Relaxed structures: Im-3m Ta(110) on Fm-3m Cu(100)

10 cells of Ta(110) on 12 of Cu(100), with [1-1-1] along [01-3]; the film is strained by +1.0% and −1.3% in the plane and +0.1% along its normal. The learned potential PET-MAD placed the film on the substrate, for up to three pairs of terminations. DFT then relaxed up to 6 Å on each side of the interface, with the rest of the substrate held and the rest of the film rigid, and the same atoms of each slab alone.

The interface (Cu84Ta50), relaxed in r2SCAN+rVV10:
134
Lattice="2.5239 5.0479 0 -12.6197 5.0479 0 0 0 35.84" pbc="T T F"
Cu -5.048 2.523 6.928
Cu -2.524 2.523 6.928
Cu 0 2.523 6.928
Cu -10.096 5.047 6.928
Cu -7.572 5.047 6.928
Cu -5.048 5.047 6.928
Cu -2.524 5.047 6.928
Cu 0 5.047 6.928
Cu 2.524 5.047 6.928
Cu -10.096 7.571 6.928
Cu -7.572 7.571 6.928
Cu -5.048 7.571 6.928
Cu -1.263 1.261 8.646
Cu -8.834 3.784 8.646
Cu -6.311 3.785 8.646
Cu -3.787 3.785 8.646
Cu -1.263 3.784 8.646
Cu 1.261 3.784 8.646
Cu -11.358 6.308 8.646
Cu -8.834 6.308 8.646
Cu -6.311 6.308 8.646
Cu -3.787 6.308 8.646
Cu -1.263 6.308 8.646
Cu -8.834 8.832 8.646
Cu 0.001 0.001 10.424
Cu -5.047 2.525 10.424
Cu -2.523 2.525 10.424
Cu 0.001 2.525 10.424
Cu -10.095 5.049 10.424
Cu -7.571 5.049 10.424
Cu -5.047 5.049 10.424
Cu -2.523 5.049 10.424
Cu 0.001 5.049 10.424
Cu -10.095 7.573 10.424
Cu -7.571 7.573 10.424
Cu -5.047 7.573 10.424
Cu -1.262 1.262 12.178
Cu -8.834 3.786 12.178
Cu -6.31 3.786 12.178
Cu -3.786 3.786 12.178
Cu -1.262 3.786 12.178
Cu 1.262 3.786 12.178
Cu -11.358 6.31 12.178
Cu -8.834 6.31 12.178
Cu -6.31 6.31 12.178
Cu -3.786 6.31 12.178
Cu -1.262 6.31 12.178
Cu -8.834 8.834 12.178
Cu -5.046 2.525 13.946
Cu -2.523 2.522 13.95
Cu -5.063 5.039 13.939
Cu -2.524 5.049 13.92
Cu 0.017 5.057 13.941
Cu -10.093 7.58 13.946
Cu -7.578 7.565 13.941
Cu -5.046 7.559 13.942
Cu 0 2.534 13.951
Cu -12.615 5.049 13.96
Cu -10.096 5.048 13.986
Cu -7.577 5.045 13.959
Cu -1.261 1.267 15.744
Cu -8.815 3.72 15.689
Cu -6.306 3.772 15.734
Cu -3.804 3.797 15.71
Cu -1.28 3.832 15.671
Cu 1.274 3.819 15.75
Cu -6.32 6.279 15.739
Cu -3.773 6.273 15.671
Cu -1.245 6.303 15.708
Cu -11.373 6.361 15.7
Cu -8.805 6.358 15.747
Cu -8.863 8.79 15.755
Cu -10.067 5.037 17.298
Cu -5.016 2.452 17.481
Cu -2.555 2.6 17.475
Cu -0.136 2.638 17.453
Cu -7.678 4.961 17.522
Cu -5.092 5.04 17.545
Cu -2.534 5.056 17.516
Cu -4.929 7.468 17.468
Cu -12.469 5.124 17.564
Cu 0.034 5.066 17.556
Cu -10.274 7.536 17.645
Cu -7.438 7.591 17.64
Ta -1.545 3.923 19.722
Ta -3.593 6.205 19.716
Ta -2.984 1.448 19.753
Ta 0.475 1.895 19.802
Ta -4.714 3.641 19.761
Ta 1.575 4.453 19.786
Ta -10.167 5.08 19.805
Ta -6.701 5.704 19.773
Ta -8.876 7.598 19.835
Ta -5.631 8.27 19.788
Ta -1.228 1.753 22.065
Ta -6.453 3.349 22.063
Ta -3.189 3.799 22.08
Ta 0.039 4.276 22.075
Ta -11.821 4.808 22.074
Ta -8.472 5.341 22.067
Ta -5.186 5.869 22.073
Ta -1.965 6.346 22.08
Ta -10.529 7.323 22.084
Ta -7.239 7.874 22.08
Ta -2.828 1.541 24.394
Ta 0.453 2.045 24.394
Ta -4.847 3.56 24.394
Ta -1.566 4.064 24.394
Ta 1.715 4.569 24.394
Ta -10.148 5.074 24.394
Ta -6.867 5.579 24.394
Ta -3.585 6.084 24.394
Ta -8.886 7.598 24.394
Ta -5.605 8.103 24.394
Ta -1.189 1.794 26.76
Ta -6.489 3.308 26.76
Ta -3.208 3.813 26.76
Ta 0.073 4.318 26.76
Ta -11.789 4.823 26.76
Ta -8.508 5.327 26.76
Ta -5.227 5.832 26.76
Ta -1.946 6.337 26.76
Ta -10.527 7.347 26.76
Ta -7.246 7.851 26.76
Ta -2.833 1.539 28.966
Ta 0.449 2.044 28.966
Ta -4.852 3.558 28.966
Ta -1.571 4.063 28.966
Ta 1.71 4.568 28.966
Ta -10.152 5.073 28.966
Ta -6.871 5.578 28.966
Ta -3.59 6.082 28.966
Ta -8.89 7.597 28.966
Ta -5.609 8.101 28.966

The strained slab of Im-3m Ta(110) alone (Ta50), relaxed in r2SCAN+rVV10:
50
Lattice="2.5239 5.0479 0 -12.6197 5.0479 0 0 0 22.4" pbc="T T F"
Ta -2.824 1.534 6.645
Ta 0.456 2.039 6.645
Ta -4.843 3.554 6.645
Ta -1.563 4.059 6.645
Ta 1.719 4.563 6.645
Ta -10.143 5.068 6.645
Ta -6.864 5.573 6.645
Ta -3.581 6.078 6.645
Ta -8.882 7.592 6.644
Ta -5.6 8.096 6.645
Ta -1.185 1.786 8.872
Ta -6.485 3.301 8.872
Ta -3.204 3.805 8.873
Ta 0.077 4.31 8.872
Ta -11.785 4.815 8.872
Ta -8.504 5.32 8.872
Ta -5.223 5.824 8.872
Ta -1.942 6.329 8.872
Ta -10.523 7.339 8.872
Ta -7.242 7.844 8.872
Ta -2.825 1.534 11.202
Ta 0.456 2.039 11.202
Ta -4.844 3.553 11.202
Ta -1.563 4.058 11.202
Ta 1.718 4.563 11.202
Ta -10.144 5.067 11.202
Ta -6.863 5.572 11.202
Ta -3.582 6.077 11.202
Ta -8.882 7.591 11.202
Ta -5.601 8.096 11.202
Ta -1.185 1.787 13.567
Ta -6.486 3.302 13.567
Ta -3.204 3.806 13.567
Ta 0.077 4.311 13.567
Ta -11.786 4.816 13.567
Ta -8.505 5.321 13.567
Ta -5.223 5.826 13.567
Ta -1.942 6.33 13.567
Ta -10.524 7.34 13.567
Ta -7.243 7.845 13.567
Ta -2.829 1.533 15.774
Ta 0.452 2.037 15.774
Ta -4.848 3.552 15.774
Ta -1.567 4.057 15.774
Ta 1.714 4.561 15.774
Ta -10.149 5.066 15.774
Ta -6.867 5.571 15.774
Ta -3.586 6.076 15.774
Ta -8.887 7.59 15.774
Ta -5.605 8.095 15.774
